Triclinic NbS2F2 from first principles

The starting structure is a guess, made by putting other elements into another crystal's structure, and relaxing or resizing it with learned potentials.

Method
Structure relaxed by r2SCAN+D3(BJ) in our DFT code. Relaxed separately: the hybrid HSE06+D3(BJ) (our DFT code) and rVV10 (our DFT code).

Computing times, on virtual CPUs of a shared AMD EPYC server
Method | k-points | One run
r2SCAN+D3(BJ) (our DFT code) | 6×5×4 | 61 s on 1 CPU
r2SCAN+D3(BJ) (VASP) | 6×5×4 | not given
rVV10 (our DFT code) | 6×5×4 | 29 s on 1 CPU
r2SCAN (VASP) | 6×5×4 | not given
TASK (VASP) | 6×5×4 | not given
DD-RSH-CAM (our DFT code) | 3×3×2 | 42 s on 1 CPU
HSE06+D3(BJ) (our DFT code) | 4×3×3 | 70 s on 1 CPU
PBEsol+DMFT (w2dynamics) | 8×8×6 | not given
One run is the wall time to compute the 10-atom cell from scratch, at fixed geometry with those k-points, plus any analysis of its bands, orbitals and charges, which differs between methods. One run of DD-RSH-CAM (our DFT code) leaves out the run for its permittivity. Semilocal runs correct the energies, forces and stresses of HSE06+D3(BJ) (our DFT code) for a coarse k-mesh, and a single run's time leaves them out. DMFT's k-points and times are for primitive cells, which can have fewer atoms, and one run covers its bands and all the iterations of its loop.

The formation energy's elemental references include the S8 molecule. HSE06+D3(BJ) (our DFT code): In tests on layered crystals, this functional made a layer's own lattice about 1% too small, and put the layers about 3% too close. The HSE06+D3(BJ) k-mesh is coarse, which can put its gap about 0.05 eV off.

Structure
{"space_group": "P-1 (No. 2)", "abc_angstrom": [5.308, 5.846, 6.725], "angles": [112.24, 93.02, 116.89], "sites": [["F", "2i", 0.4675, 0.0301, 0.6784], ["F", "2i", 0.0402, 0.1778, 0.6784], ["S", "2i", 0.1111, 0.3937, 0.3139], ["S", "2i", 0.3941, 0.3022, 0.1614], ["Nb", "2i", 0.3621, 0.2255, 0.5001]]}

Properties
Property | r2SCAN+D3(BJ) | HSE06+D3(BJ) | rVV10
Band gap (eV) | 1.80 | 2.65 | 1.48
Formation energy (eV/atom) | −2.089 | −1.986 | −1.981
Volume per atom (Å³) | 16.58 | 16.03 | 16.96
Bulk modulus (GPa) | n/a | 47 | 42
Harmonic-mean electron mass (m_e) | 2.185 | 1.853 | n/a
Harmonic-mean hole mass (m_e) | n/a | 3.45 | n/a

In r2SCAN+D3(BJ) the gap is indirect; the valence edge is mainly Nb d; the conduction edge is mainly S p and Nb d. The hybrid DD-RSH-CAM in our DFT code disagrees on the band gap, giving 3.54 eV. TASK in the program VASP disagrees on the harmonic-mean electron mass, giving 2.772 m_e. Dynamical mean-field theory (PBEsol+DMFT in w2dynamics; U = 3.1 eV and J = 0.48 eV on Nb d; a static U of 12 eV on F p and 3 eV on S p) describes the paramagnet at 600 K. Such results depend on U and J, and a gap is typically 0.6 eV off. The paramagnet is an insulator, whose states are 85% Nb d just below the gap and 60% just above. It has a gap of about 1.9 eV and no large unscreened d moment.

Stability
At 0 K, r2SCAN+D3(BJ) finds no imaginary vibration at the zone centre.